Relaxed structures: amorphous SiO2/HfO2 with an oxide layer of 75% Be and 25% Al

Each slab has the added oxide between SiO2 below and HfO2 above. Learned potentials melted, quenched and relaxed it. DFT then relaxed only its middle, for up to 12 steps.

A slab (Al2Be6Hf24O105Si24), relaxed in r2SCAN:
161
Lattice="10.5 0 0 0 10.5 0 0 0 28" pbc="T T F"
O 4.413 2.258 5.318
O 3.94 5.146 5.368
O 2.058 3.404 5.506
O 4.41 7.723 5.622
O 5.436 10.142 5.709
O 2.868 0.084 5.778
O 1.858 6.798 5.777
O 9.622 7.086 5.826
Si 3.628 3.621 5.851
O 0.536 1.276 6.015
O 7.02 7.79 5.983
Si 4.308 0.776 6.066
Si 3.434 6.524 6.104
O 0.703 9.109 6.196
O 10.113 3.799 6.347
Si 5.616 8.594 6.273
Si 0.883 2.815 6.436
O 7.891 5.193 6.456
Si 0.564 7.515 6.454
Si 1.424 10.497 6.515
Si 8.194 6.815 6.577
Si 8.693 3.921 7.121
O 8.135 2.381 7.168
O 3.928 3.719 7.44
O 4.317 1.161 7.658
O 3.536 6.479 7.714
O 5.439 8.671 7.89
O 1.507 2.741 7.952
O 0.491 7.145 8.05
O 1.609 0.13 8.137
O 6.822 0.281 8.186
O 8.406 7.182 8.158
Si 4.563 2.6 8.395
Si 7.302 1.797 8.452
O 6.127 2.892 8.493
O 8.848 4.271 8.681
Si 1.221 1.483 8.939
Si 6.03 9.64 9.04
Si 9.74 7.282 9.096
O 10.173 1.637 9.225
Si 3.774 6.826 9.249
O 9.736 8.745 9.79
O 4.711 10.344 9.831
O 4.117 2.479 9.92
O 5.068 6.19 9.92
O 7.819 1.729 9.991
O 2.699 7.605 10.033
O 9.797 6.05 10.138
Si 8.899 4.693 10.228
O 6.818 8.916 10.234
O 2.103 1.161 10.259
Si 3.732 1.001 10.549
Si 9.319 1.806 10.575
O 7.372 5.001 10.636
O 9.476 3.384 11.085
Si 6.062 5.736 11.197
Si 9.938 9.342 11.316
O 9.734 0.506 11.456
Be 2.021 7.838 11.494
O 0.845 8.785 11.815
Si 7.011 8.647 11.852
O 6.592 7.049 12.015
O 3.903 0.899 12.105
O 8.608 8.814 12.136
O 5.277 4.849 12.241
O 2.778 6.979 12.512
O 9.753 5.981 12.637
O 6.087 9.44 12.889
O 1.196 4.044 13.369
Be 10.449 4.827 13.421
Al 4.166 1.364 13.733
Al 5.322 4.161 13.849
Si 3.426 6.678 13.905
Be 4.95 9.1 13.856
O 5.462 2.483 13.971
Si 9.33 6.633 14.014
Be 6.369 6.702 14.108
O 4.901 7.442 14.069
O 3.571 4.948 14.315
O 7.848 7.31 14.33
O 2.857 2.282 14.502
Si 2.242 3.742 14.509
O 4.023 10.229 14.586
O 6.329 5.284 14.796
O 9.79 5.245 14.865
O 10.134 7.767 14.909
O 2.535 7.135 15.152
Be 1.135 7.736 15.579
Be 8.594 7.961 15.628
O 1.716 4.125 16.038
O 1.235 9.11 16.454
O 8.381 9.231 16.529
Hf 3.326 10.416 16.579
O 4.777 4.076 16.714
O 8.381 6.694 16.709
O 5.119 9.248 16.676
O 1.396 1.114 16.754
O 4.926 1.237 16.801
O 8.43 1.221 16.811
O 8.273 4.117 16.794
O 4.863 6.563 16.821
Hf 6.51 5.192 16.941
Hf 9.988 5.27 16.926
O 1.152 6.54 16.924
Hf 3.154 5.398 16.961
Hf 6.661 0.022 17.146
Hf 10.166 0.006 17.083
Hf 1.467 2.504 18.246
Hf 4.787 2.68 18.236
Hf 8.358 2.686 18.229
O 10.3 3.71 18.169
Hf 4.919 7.943 18.247
O 3.13 9.081 18.178
Hf 1.397 7.963 18.307
O 2.972 3.865 18.372
Hf 8.374 7.886 18.351
O 6.546 3.753 18.47
O 10.126 9.077 18.496
O 6.71 9.104 18.584
O 10.163 1.238 18.723
O 3.147 1.29 18.702
O 6.653 1.277 18.725
O 6.656 6.525 18.676
O 3.09 6.58 18.697
O 9.97 6.477 18.754
O 1.366 2.428 20.384
O 4.867 2.425 20.381
O 8.368 2.425 20.381
O 1.366 7.678 20.391
O 4.865 7.676 20.386
O 8.371 7.675 20.389
O 1.368 5.152 20.583
O 4.867 5.151 20.582
O 8.37 5.15 20.581
O 1.369 10.4 20.581
O 4.869 10.399 20.578
O 8.372 10.399 20.581
Hf 3.119 1.015 20.866
Hf 6.621 1.013 20.865
Hf 10.12 1.015 20.868
Hf 3.118 6.266 20.874
Hf 6.619 6.264 20.872
Hf 10.119 6.266 20.875
Hf 1.367 3.678 21.969
Hf 4.868 3.676 21.967
Hf 8.369 3.676 21.967
Hf 1.369 8.931 21.974
Hf 4.869 8.929 21.97
Hf 8.371 8.928 21.972
O 3.12 2.384 22.337
O 6.618 2.384 22.335
O 10.116 2.383 22.34
O 3.124 7.635 22.346
O 6.616 7.636 22.341
O 10.117 7.633 22.349
O 3.117 4.824 22.397
O 6.618 4.824 22.395
O 10.118 4.823 22.397
O 3.118 10.077 22.393
O 6.62 10.076 22.393
O 10.121 10.075 22.397

A slab (Al2Be6Hf24O105Si24), relaxed in r2SCAN:
161
Lattice="10.5 0 0 0 10.5 0 0 0 28" pbc="T T F"
O 0.461 9.756 5.233
O 0.655 1.933 5.338
O 9.621 7.134 5.428
O 3.019 0.403 5.665
O 9.746 4.379 5.732
Si 1.363 0.512 5.842
Si 9.87 8.713 5.926
O 8.379 9.39 5.916
Si 10.28 2.947 6.323
O 5.738 10.232 6.345
Si 9.252 5.818 6.375
Si 4.124 10.233 6.723
O 7.651 5.815 6.781
O 3.642 8.702 6.783
O 8.962 2.128 6.861
O 4.944 6.432 6.859
Si 7.14 9.61 6.973
O 2.16 6.698 7.322
O 0.056 8.493 7.379
O 1.25 0.537 7.458
Si 3.674 7.267 7.494
O 0.745 3.134 7.638
Si 6.43 6.566 7.573
O 6.796 8.162 7.637
O 10.139 5.967 7.732
Si 0.728 7.141 7.974
O 7.773 0.113 8.086
O 4.055 0.388 8.216
Si 8.644 1.46 8.313
Si 0.999 1.764 8.495
O 10.058 1.327 9.126
O 6.143 5.999 9.095
O 3.961 7.389 9.089
O 7.753 2.403 9.361
O 2.232 1.889 9.487
O 1.061 7.386 9.531
Si 3.233 0.608 9.57
O 2.329 9.782 9.726
Si 4.92 6.412 10.064
Si 1.359 8.705 10.399
O 7.92 4.803 10.594
Si 7.402 3.301 10.708
O 10.436 9.363 10.738
O 4.197 0.957 10.784
O 4.121 5.265 10.848
O 5.778 3.283 11.011
O 7.433 9.166 10.969
Be 7.641 6.123 11.145
O 6.087 6.94 11.226
O 4.85 9.131 11.545
O 2.099 8.307 11.793
Si 6.26 8.467 11.823
Si 4.703 4.105 11.942
O 8.758 6.931 11.926
Hf 9.042 9.191 12.044
Si 4.718 0.185 12.092
O 8.094 2.734 12.095
O 3.473 3.123 12.473
O 0.933 2.069 12.606
O 6.088 0.725 12.663
O 8.998 0.512 12.792
Be 0.052 0.881 12.901
Be 7.518 1.369 12.874
Si 2.246 9.285 13.062
O 3.407 10.408 13.081
O 5.394 4.849 13.153
Si 2.141 2.8 13.371
O 6.685 8.447 13.379
O 0.772 9.973 13.352
Si 8.946 6.626 13.525
Be 8.619 3.142 13.562
O 1.748 4.265 14.008
O 9.195 8.235 13.958
O 7.724 5.799 14.071
O 10.411 6.16 14.101
O 7.631 2.188 14.334
O 2.295 8.256 14.345
Be 6.206 5.283 14.378
O 9.68 3.726 14.492
O 2.338 1.876 14.728
Si 0.399 4.718 14.736
Hf 0.25 8.789 15.187
Hf 6.648 8.224 15.371
Si 6.616 2.572 15.508
O 5.59 6.562 15.49
O 5.396 1.56 15.555
O 6.185 4.116 15.578
O 9.707 10.294 15.693
Al 3.221 8.624 15.797
O 4.846 9.213 15.757
Si 2.043 1.196 16.138
O 2.001 10.027 16.082
O 0.663 5.076 16.359
O 8.086 7.324 16.379
O 3.046 7.195 16.827
O 0.201 7.64 16.819
O 7.055 9.908 16.789
O 0.666 1.706 16.889
O 7.444 2.196 16.958
Hf 5.282 0.357 17.114
O 3.353 1.565 17.067
Hf 8.721 0.399 17.239
O 3.63 4.552 17.178
Hf 5.452 5.434 17.2
Hf 9.166 5.924 17.264
Al 2.096 5.404 17.515
O 7.393 5.085 17.714
O 3.969 9.702 18.153
O 9.459 4.029 18.325
O 9.362 9.648 18.542
Hf 3.73 2.897 18.599
Hf 0.349 2.646 18.653
Hf 7.513 3.278 18.701
O 5.527 3.831 18.655
O 1.864 3.913 18.654
Hf 3.525 7.835 18.695
O 5.166 6.676 18.818
Hf 0.146 8.256 18.75
Be 2.685 10.402 18.779
O 5.354 1.323 18.933
O 8.95 1.637 19.011
O 1.917 6.518 18.997
O 9.323 6.676 19.036
O 1.865 9.171 19.085
O 2.098 1.304 19.182
O 0.227 7.831 20.747
O 3.724 7.829 20.749
O 7.227 7.831 20.748
O 0.224 2.578 20.754
O 3.721 2.579 20.751
O 7.223 2.58 20.751
O 0.223 0.051 20.948
O 3.723 0.052 20.944
O 7.226 0.054 20.946
O 0.221 5.302 20.948
O 3.724 5.303 20.947
O 7.222 5.302 20.946
Hf 1.973 1.166 21.235
Hf 5.474 1.167 21.233
Hf 8.975 1.167 21.237
Hf 1.973 6.416 21.232
Hf 5.473 6.418 21.233
Hf 8.971 6.416 21.234
Hf 0.222 3.83 22.338
Hf 3.723 3.83 22.336
Hf 7.221 3.83 22.336
Hf 0.223 9.078 22.335
Hf 3.723 9.08 22.334
Hf 7.224 9.081 22.334
O 1.973 2.534 22.708
O 5.473 2.534 22.706
O 8.975 2.535 22.709
O 1.973 7.784 22.703
O 5.476 7.786 22.704
O 8.974 7.785 22.705
O 1.973 4.976 22.759
O 5.473 4.976 22.76
O 8.97 4.976 22.762
O 1.974 10.226 22.761
O 5.473 10.226 22.758
O 8.973 10.227 22.763

A slab (Al2Be6Hf24O105Si24), relaxed in r2SCAN:
161
Lattice="10.5 0 0 0 10.5 0 0 0 28" pbc="T T F"
O 3.448 8.718 5.266
O 0.634 7.739 5.42
O 6.03 9.548 5.395
O 8.596 8.468 5.754
O 4.009 0.845 5.862
O 7.993 0.663 6.027
Si 2.166 7.961 5.991
Si 4.506 9.771 5.977
O 9.42 3.087 6.145
O 9.349 5.873 6.237
O 2.666 6.396 6.218
Si 7.485 9.611 6.168
O 3.148 3.468 6.329
Si 9.773 7.464 6.31
O 10.472 0.589 6.411
Si 9.185 1.55 6.705
Si 3.411 1.947 6.924
Si 2.521 4.906 6.926
Si 9.834 4.478 6.951
O 0.948 4.583 7.099
O 1.863 9.152 7.106
Si 1.078 0.036 7.467
O 2.069 1.305 7.583
O 4.611 9.432 7.574
O 7.209 9.273 7.731
O 10.144 7.732 7.887
O 4.399 2.02 8.222
O 8.902 1.745 8.305
O 3.348 5.159 8.283
O 9.188 4.302 8.439
Si 5.838 8.989 8.529
O 0.243 10.16 8.807
O 5.655 7.423 8.917
Si 10.13 8.719 9.231
Si 9.35 2.934 9.324
Si 4.834 1.163 9.546
O 5.707 10.264 9.543
O 0.403 2.699 9.71
Si 3.202 5.108 9.867
O 1.954 6.064 10.121
O 8.83 8.993 10.217
O 5.78 2.237 10.331
O 2.757 3.661 10.417
O 0.534 8.047 10.36
O 3.558 0.799 10.515
Si 5.673 6.853 10.463
O 4.518 5.728 10.597
O 8.506 2.997 10.693
O 7.049 6.121 10.908
Si 1.302 3.128 10.982
Si 1.639 7.232 11.146
O 5.537 8.187 11.403
O 2.796 8.155 11.726
O 1.655 1.844 11.924
Si 5.711 2.064 11.933
O 0.54 4.187 11.869
Si 9.022 8.845 11.868
Si 3.158 1.314 12.011
O 5.74 0.438 12.153
O 9.024 7.253 12.249
Si 8.408 3.19 12.301
Si 7.85 6.16 12.331
O 4.23 2.49 12.436
Si 6.047 9.372 12.368
O 7.626 9.363 12.537
O 1.234 6.574 12.641
O 10.149 9.669 12.63
O 6.837 2.876 12.71
O 8.56 4.763 12.707
Be 0.781 5.129 12.976
Be 2.321 7.767 13.13
O 9.277 2.202 13.177
O 3.268 0.295 13.286
O 6.751 6.507 13.488
O 5.296 9.148 13.853
Be 0.489 9.843 13.88
O 1.659 8.793 14.143
Be 9.209 1.096 14.16
O 3.393 6.908 14.186
Si 4.447 0.025 14.362
O 1.222 4.638 14.502
O 5.407 1.202 14.768
O 10.44 0.457 14.947
Al 2.731 5.407 14.889
Hf 5.432 6.637 14.891
O 8.007 0.917 15.263
Be 6.652 1.804 15.339
O 4.316 4.811 15.276
O 8.404 8.642 15.387
Be 7.588 9.911 15.569
Hf 2.687 8.239 15.722
O 3.703 10.051 15.774
O 4.846 7.898 16.296
O 6.374 2.917 16.45
Hf 0.364 4.347 16.409
O 6.397 5.644 16.419
O 2.129 6.226 16.393
O 9.363 3.129 16.529
O 9.826 5.969 16.549
O 0.964 8.835 16.562
O 1.291 2.346 16.699
Hf 9.567 7.901 16.698
Hf 9.957 1.266 16.771
Al 5.061 4.254 16.808
O 6.586 9.896 16.83
Hf 4.669 9.62 17.649
O 4.114 3.062 17.766
O 9.596 9.761 17.783
O 4.314 5.734 18.041
O 3.037 8.325 17.989
O 8.055 7.691 18.096
O 3.084 0.38 18.243
O 8.293 1.281 18.206
Hf 6.412 6.385 18.236
Hf 2.394 2.324 18.321
Hf 6.704 2.429 18.32
O 1.371 4.46 18.359
Hf 2.459 6.274 18.401
Hf 1.36 9.579 18.403
Hf 7.687 9.749 18.489
O 0.644 0.997 18.837
O 6.337 4.39 18.834
O 5.811 0.674 18.882
O 0.722 7.721 18.948
O 5.704 8.214 18.904
O 7.151 2.643 20.524
O 1.901 2.653 20.523
O 1.904 6.142 20.518
O 7.153 6.145 20.521
O 1.903 9.645 20.522
O 7.154 9.639 20.523
O 4.626 2.643 20.717
O 9.874 2.648 20.715
O 4.628 6.143 20.714
O 9.877 6.145 20.711
O 4.628 9.642 20.714
O 9.879 9.648 20.717
Hf 0.492 0.898 21.007
Hf 5.742 0.892 21.008
Hf 0.494 4.397 21.005
Hf 5.743 4.394 21.007
Hf 0.494 7.894 21.002
Hf 5.746 7.892 21.007
Hf 3.157 2.644 22.106
Hf 8.408 2.645 22.107
Hf 3.159 6.142 22.103
Hf 8.411 6.143 22.104
Hf 3.159 9.641 22.105
Hf 8.409 9.643 22.106
O 1.865 0.9 22.476
O 4.305 0.891 22.53
O 7.114 0.893 22.477
O 9.555 0.896 22.532
O 1.866 4.4 22.48
O 4.308 4.393 22.531
O 7.117 4.397 22.477
O 9.558 4.395 22.53
O 1.867 7.894 22.474
O 4.308 7.892 22.531
O 7.118 7.894 22.481
O 9.559 7.893 22.527

A slab (Al2Be6Hf24O105Si24), relaxed in r2SCAN:
161
Lattice="10.5 0 0 0 10.5 0 0 0 28" pbc="T T F"
O 6.463 9.793 5.338
O 0.962 0.732 5.392
O 8.982 10.395 5.399
O 3.79 0.089 5.62
O 9.45 2.54 5.64
O 8.366 7.775 5.576
O 7.145 3.904 5.719
O 9.337 5.275 5.949
Si 7.912 9.303 5.917
Si 9.97 1.032 5.999
O 4.889 5.607 6.022
O 4.597 8.189 6.066
Si 5.062 9.721 6.176
Si 2.286 0.317 6.256
O 4.737 3.018 6.262
Si 8.681 3.822 6.287
Si 5.747 4.28 6.454
Si 9.066 6.73 6.631
Si 4.341 6.861 6.927
O 0.046 7.358 6.961
O 1.889 9.407 6.967
O 2.49 1.681 7.129
O 2.732 6.909 7.272
Si 3.699 2.698 7.452
Si 1.471 7.931 7.525
O 9.979 0.842 7.615
O 7.829 9.237 7.551
O 5.452 10.163 7.715
O 8.748 3.639 7.907
O 8.011 6.479 7.891
O 3.157 4.156 7.992
O 6.177 4.528 8.005
O 5.326 6.929 8.237
O 0.675 4.201 8.631
Si 6.609 5.971 8.611
Si 6.807 9.943 8.605
O 4.516 2.015 8.671
O 7.661 0.773 9
Si 9.292 0.835 9.094
O 1.33 8.124 9.126
Si 9.732 3.684 9.177
Si 2.175 4.231 9.252
O 9.787 2.199 9.808
O 2.564 5.613 9.955
O 6.132 9.398 9.991
O 2.505 2.861 10.12
O 9.721 10.115 10.068
Si 3.969 2.087 10.185
O 6.93 5.981 10.17
O 3.722 8.227 10.317
O 9.174 4.632 10.356
Be 1.944 8.541 10.428
O 3.797 0.453 10.675
Si 4.742 9.461 10.84
Si 3.378 6.622 10.926
O 4.93 2.878 11.146
Si 7.995 5.322 11.198
O 1.501 9.858 11.292
O 4.6 5.829 11.532
Si 10.355 9.903 11.551
Be 2.471 0.473 11.756
O 2.228 7.199 11.888
Al 5.299 4.316 11.993
O 7.074 4.375 12.133
O 10.045 8.438 12.142
O 8.612 6.363 12.217
O 4.928 9.372 12.388
O 9.853 0.486 12.613
O 2.318 1.572 12.726
Si 9.634 7.209 13.097
Al 2.073 6.738 13.598
Be 5.645 9.891 13.635
O 6.971 0.112 13.657
O 5.289 3.978 13.732
O 0.362 6.389 13.699
Be 7.094 4.005 13.768
O 8.12 2.812 13.914
Hf 8.603 0.865 14.114
O 2.962 5.318 14.052
Si 1.874 2.007 14.21
O 0.526 2.94 14.371
O 8.804 7.727 14.422
O 2.651 8.198 14.428
O 5.22 6.99 14.599
Si 3.944 4.231 14.672
Be 4.228 8.128 14.848
O 3.131 2.84 14.893
O 1.527 0.621 15.011
O 7.698 4.99 14.958
O 4.915 9.595 14.974
Hf 9.421 3.644 15.275
O 9.171 10.072 15.548
Si 9.406 8.523 15.684
Hf 6.329 6.173 15.883
Hf 2.127 9.506 15.917
O 4.762 4.696 16.055
O 0.44 8.265 16.181
O 8.952 2 16.282
O 3.696 8.238 16.669
O 3.497 0.46 16.79
O 9.867 4.553 17.037
O 6.254 7.965 17.009
Hf 5.179 9.753 16.971
O 8.728 7.966 17.083
O 2.611 4.613 17.523
Be 7.454 8.728 17.531
O 7.086 10.261 17.637
O 6.534 5.248 17.789
Hf 4.468 4.461 18.084
O 1.68 9.393 18.09
Hf 8.474 1.241 18.174
O 7.187 2.686 18.336
O 1.471 2.475 18.351
Hf 0.901 4.439 18.428
Hf 10.417 8.067 18.352
Hf 2.813 1.145 18.532
Hf 8.207 4.436 18.504
O 1.456 6.706 18.521
Hf 3.107 7.841 18.54
O 4.216 2.614 18.887
O 4.28 9.663 18.916
O 9.6 9.843 18.918
O 9.615 2.919 19.006
O 9.56 6.126 18.999
O 4.299 6.264 18.97
O 2.997 1 20.596
O 8.25 1.006 20.582
O 2.997 4.489 20.603
O 8.25 4.502 20.582
O 3 7.988 20.596
O 8.252 7.999 20.579
O 0.275 1.002 20.792
O 5.52 1.002 20.78
O 0.275 4.5 20.795
O 5.522 4.5 20.785
O 0.278 8.002 20.787
O 5.524 7.998 20.776
Hf 4.402 2.75 21.082
Hf 9.659 2.752 21.074
Hf 4.405 6.248 21.081
Hf 9.661 6.252 21.07
Hf 4.407 9.748 21.073
Hf 9.662 9.752 21.071
Hf 1.742 0.998 22.183
Hf 6.991 1.002 22.165
Hf 1.74 4.497 22.187
Hf 6.994 4.502 22.167
Hf 1.742 7.997 22.181
Hf 6.993 8.001 22.162
O 8.281 2.755 22.539
O 8.282 6.255 22.534
O 3.034 9.743 22.544
O 8.281 9.752 22.532
O 0.59 2.749 22.611
O 3.033 2.742 22.56
O 5.842 2.751 22.601
O 3.032 6.246 22.555
O 0.59 6.252 22.607
O 5.842 6.255 22.601
O 0.591 9.749 22.608
O 5.842 9.752 22.595

A slab (Al2Be6Hf24O105Si24), relaxed in r2SCAN:
161
Lattice="10.5 0 0 0 10.5 0 0 0 28" pbc="T T F"
O 3.967 4.629 5.183
O 3.258 1.998 5.419
O 1.226 3.705 5.475
O 4.621 7.228 5.516
Si 2.859 3.557 5.778
O 6.643 5.344 5.846
Si 5.016 5.669 5.93
O 9.648 1.973 6.247
O 9.304 4.615 6.226
O 6.356 9.007 6.181
O 3.869 9.921 6.235
O 8.404 7.239 6.284
O 8.76 9.915 6.408
Si 10.417 3.417 6.457
Si 4.815 8.59 6.45
Si 8.084 5.656 6.611
Si 3.644 0.997 6.665
Si 7.81 8.662 6.813
Si 8.967 0.831 7.196
O 5.014 1.647 7.254
O 2.965 3.715 7.39
O 4.716 5.544 7.508
O 2.458 1.23 7.807
O 7.546 1.38 7.754
O 0.539 3.223 7.976
O 4.599 8.04 7.98
O 8.011 5.58 8.24
O 2.336 6.853 8.164
Si 2.073 2.758 8.342
Si 6.07 1.26 8.401
Si 3.93 6.607 8.406
O 7.625 8.585 8.446
O 9.85 0.458 8.49
O 5.637 10.237 8.769
O 10.43 6.488 8.964
O 0.984 8.976 9.055
Si 1.227 7.402 9.21
Si 9.041 5.84 9.458
O 5.953 2.28 9.62
Si 6.548 9.125 9.57
Si 0.197 10.233 9.671
O 2.439 3.12 9.84
O 4.001 6.056 9.924
O 9.34 4.46 10.25
O 5.602 8.124 10.438
O 1.212 0.728 10.457
O 8.339 6.86 10.523
O 1.77 7.22 10.729
O 7.362 9.815 10.796
O 9.843 9.586 10.877
Si 5.9 2.788 11.143
Si 3.023 6.332 11.203
Si 2.883 3.478 11.342
O 4.487 3.492 11.444
O 7.082 3.832 11.411
Si 8.674 4.043 11.676
O 2.425 4.955 11.79
Si 8.581 9.649 11.849
O 3.283 0.075 12.034
Si 1.827 0.818 11.969
Si 5.4 7.735 12.019
O 5.995 1.522 12.135
Si 8.097 6.725 12.115
O 2.202 2.385 12.305
O 9.353 2.792 12.339
O 3.93 7.118 12.277
O 6.524 6.652 12.436
O 8.787 5.379 12.645
O 8.648 8.174 12.739
O 8.491 0.199 13.004
O 5.605 8.995 13.001
O 0.894 0.285 13.137
Hf 4.884 0.275 13.077
Al 8.824 1.758 13.623
Be 9.283 8.204 14.348
Be 0.796 0.806 14.534
O 7.452 2.384 14.51
O 10.265 7.092 14.593
O 10.192 1.888 14.802
O 4.61 1.002 14.933
O 4.494 3.891 15.342
O 8.722 9.148 15.412
O 1.254 4.268 15.521
O 1.908 0.346 15.622
Hf 5.981 2.619 15.686
Al 10.238 3.365 15.747
Be 3.316 1.032 15.775
Hf 0.726 6.485 16.113
O 9.247 4.817 16.152
O 1.645 8.297 16.27
Hf 2.973 4.086 16.515
Be 7.83 5.383 16.542
O 6.811 4.196 16.773
O 3.318 2.022 16.944
Si 1.576 9.756 16.876
O 2.863 6.058 16.994
O 7.407 6.836 17.011
Hf 8.589 8.879 17.281
O 9.935 2.738 17.422
O 9.998 7.464 17.418
O 6.418 1.793 17.494
O 0.161 10.265 17.532
Be 9.6 4.285 17.747
O 0.462 5.084 17.984
O 6.598 9.117 18.047
O 2.736 10.002 18.025
O 3.102 3.991 18.582
Hf 6.715 3.729 18.712
Hf 6.51 7.158 18.734
O 8.551 10.402 18.743
Hf 10.011 1.316 18.821
O 8.485 4.869 18.778
Be 3.918 9.271 18.831
Hf 3.315 1.642 18.918
O 5.434 5.391 18.856
Hf 6.622 0.531 19.028
Hf 3.247 5.972 18.956
Hf 10.09 6.404 19.103
O 4.482 7.804 19.24
O 4.686 0.019 19.259
O 1.375 1.938 19.459
O 8.162 2.289 19.505
O 5.116 2.512 19.539
O 1.484 7.125 19.498
O 8.361 7.597 19.507
O 3.131 1.064 21.141
O 6.628 1.066 21.139
O 10.126 1.063 21.136
O 3.13 6.314 21.139
O 6.624 6.314 21.141
O 10.129 6.313 21.136
O 3.132 3.591 21.332
O 6.625 3.592 21.333
O 10.13 3.589 21.331
O 3.131 8.84 21.332
O 6.627 8.842 21.331
O 10.129 8.841 21.331
Hf 1.381 2.475 21.619
Hf 4.878 2.474 21.623
Hf 8.377 2.475 21.621
Hf 1.379 7.726 21.618
Hf 4.879 7.724 21.622
Hf 8.378 7.726 21.62
Hf 3.131 5.061 22.723
Hf 6.628 5.06 22.725
Hf 10.13 5.061 22.72
Hf 3.131 10.31 22.723
Hf 6.629 10.311 22.723
Hf 10.13 10.313 22.721
O 1.375 1.106 23.093
O 4.883 1.105 23.099
O 8.381 1.105 23.096
O 1.382 3.913 23.146
O 8.378 3.911 23.147
O 1.376 6.355 23.09
O 4.879 6.354 23.097
O 8.38 6.352 23.091
O 1.381 9.165 23.145
O 8.378 9.163 23.147
O 4.877 3.91 23.154
O 4.88 9.162 23.15

A slab (Al2Be6Hf24O105Si24), relaxed in r2SCAN:
161
Lattice="10.5 0 0 0 10.5 0 0 0 28" pbc="T T F"
O 2.502 4.258 5.16
O 5.231 5.897 5.382
O 10.445 3.09 5.578
Si 3.899 4.96 5.809
O 7.493 2.953 6.003
O 7.966 6.501 6.038
O 4.702 3.563 6.137
Si 1.437 3.488 6.173
Si 9.06 3.06 6.519
Si 6.396 6.218 6.526
O 0.376 6.528 6.551
O 2.119 2.193 6.837
O 3.147 6.063 6.782
Si 6.14 3.351 6.886
Si 9.309 6.097 6.921
O 9.16 4.525 7.163
O 5.918 7.503 7.381
O 1.319 4.409 7.533
O 6.425 4.864 7.463
Si 1.668 5.991 7.472
O 9.197 1.808 7.552
O 5.834 2.175 7.956
O 5.696 10.062 8.12
O 3.481 0.656 8.202
Si 2.323 1.757 8.389
O 9.209 6.753 8.37
Si 6.169 8.598 8.541
Si 5.029 0.92 8.62
O 7.749 8.847 8.732
O 0.892 1.212 8.911
Si 9.854 1.72 9.034
O 1.892 6.64 8.952
O 2.893 2.767 9.511
Si 8.603 7.684 9.505
O 5.279 8.156 9.84
O 9.183 0.534 9.887
O 9.912 3.068 9.974
O 5.004 1.23 10.193
O 9.765 8.459 10.301
Be 3.998 2.329 10.53
Si 1.668 6.268 10.504
O 7.748 6.839 10.556
O 0.275 5.424 10.752
Si 9.86 9.952 10.876
O 2.886 5.347 11.025
O 0.973 10.138 11.081
Si 0.065 3.886 11.202
O 1.639 7.587 11.422
Si 5.124 8.633 11.361
O 7.48 1.752 11.725
O 3.631 9.213 11.705
O 6.31 9.695 11.694
Si 1.995 9.096 11.821
O 3.989 3.026 11.917
O 6.975 4.407 11.867
Al 6.988 6.142 11.888
O 1.362 3.491 12.11
Si 2.903 4.142 12.116
O 8.894 10.104 12.219
Si 7.379 0.232 12.325
O 5.498 7.241 12.252
Si 7.808 3.177 12.403
O 9.446 3.636 12.438
O 1.523 9.416 13.337
O 3.12 4.925 13.554
O 7.472 6.485 13.605
O 6.819 0.39 13.869
O 7.795 2.846 14.009
Al 5.949 7.282 14.034
O 0.484 1.335 14.367
Be 8.716 5.986 14.406
O 9.93 6.891 14.384
Be 5.493 10.197 14.496
Si 0.912 10.311 14.53
Hf 10.207 3.193 14.648
O 2.979 7.391 14.598
O 5.45 8.757 14.634
Si 3.489 5.859 14.766
O 5.133 5.978 14.948
O 10.085 9.487 15.072
O 4.77 0.885 15.217
Hf 6.535 1.972 15.242
O 1.219 4.153 15.181
O 8.902 4.687 15.262
O 4.975 3.31 15.394
Si 10.239 7.914 15.516
Be 3.965 2.155 15.645
O 2.165 10.008 15.589
Si 2.602 8.446 15.789
O 3.267 5.342 16.344
O 1.185 7.745 16.3
O 7.44 0.897 16.683
Hf 5.396 4.821 16.737
O 2.997 2.512 16.83
O 10.149 2.838 16.845
O 7.063 5.918 16.882
O 9.295 7.865 16.854
O 6.899 3.33 16.982
O 3.625 8.402 17.027
Hf 1.613 4.296 17.158
Hf 8.643 4.574 17.323
O 10.445 5.435 17.283
O 6.686 8.868 17.384
Hf 8.53 9.807 17.438
O 10.476 10.401 17.601
Be 5.392 9.524 17.999
O 5.14 0.566 18.296
Be 1.226 9.89 18.337
O 5.036 6.005 18.403
Hf 6.885 1.925 18.538
Hf 10.393 7.019 18.546
Hf 6.906 7.196 18.54
Hf 10.39 1.732 18.585
Hf 3.49 1.754 18.612
O 1.855 5.94 18.593
Hf 3.394 7.177 18.613
O 1.833 0.662 18.877
O 8.503 0.702 18.935
O 1.517 3.194 18.943
O 8.597 5.99 18.861
O 5.089 3.124 18.963
O 8.611 3.221 18.978
O 1.493 8.509 18.986
O 5.063 8.49 19.13
O 8.643 8.509 19.084
O 3.348 2.071 20.686
O 6.85 2.073 20.684
O 10.351 2.071 20.685
O 3.349 7.321 20.688
O 6.853 7.322 20.687
O 10.352 7.321 20.687
O 3.355 4.597 20.881
O 6.856 4.6 20.879
O 10.356 4.598 20.882
O 3.354 9.847 20.881
O 6.855 9.848 20.879
O 10.355 9.847 20.881
Hf 1.605 3.483 21.171
Hf 5.105 3.484 21.169
Hf 8.605 3.485 21.169
Hf 1.604 8.733 21.173
Hf 5.104 8.735 21.171
Hf 8.604 8.734 21.172
Hf 3.355 0.82 22.27
Hf 6.855 0.82 22.268
Hf 10.355 0.82 22.269
Hf 3.357 6.068 22.272
Hf 6.856 6.069 22.271
Hf 10.357 6.069 22.272
O 1.601 2.113 22.644
O 5.102 2.114 22.64
O 8.602 2.114 22.641
O 1.602 7.362 22.647
O 5.102 7.364 22.643
O 8.604 7.364 22.645
O 1.607 4.921 22.696
O 5.107 4.922 22.695
O 8.606 4.922 22.695
O 1.605 10.171 22.695
O 5.106 10.172 22.694
O 8.604 10.172 22.695
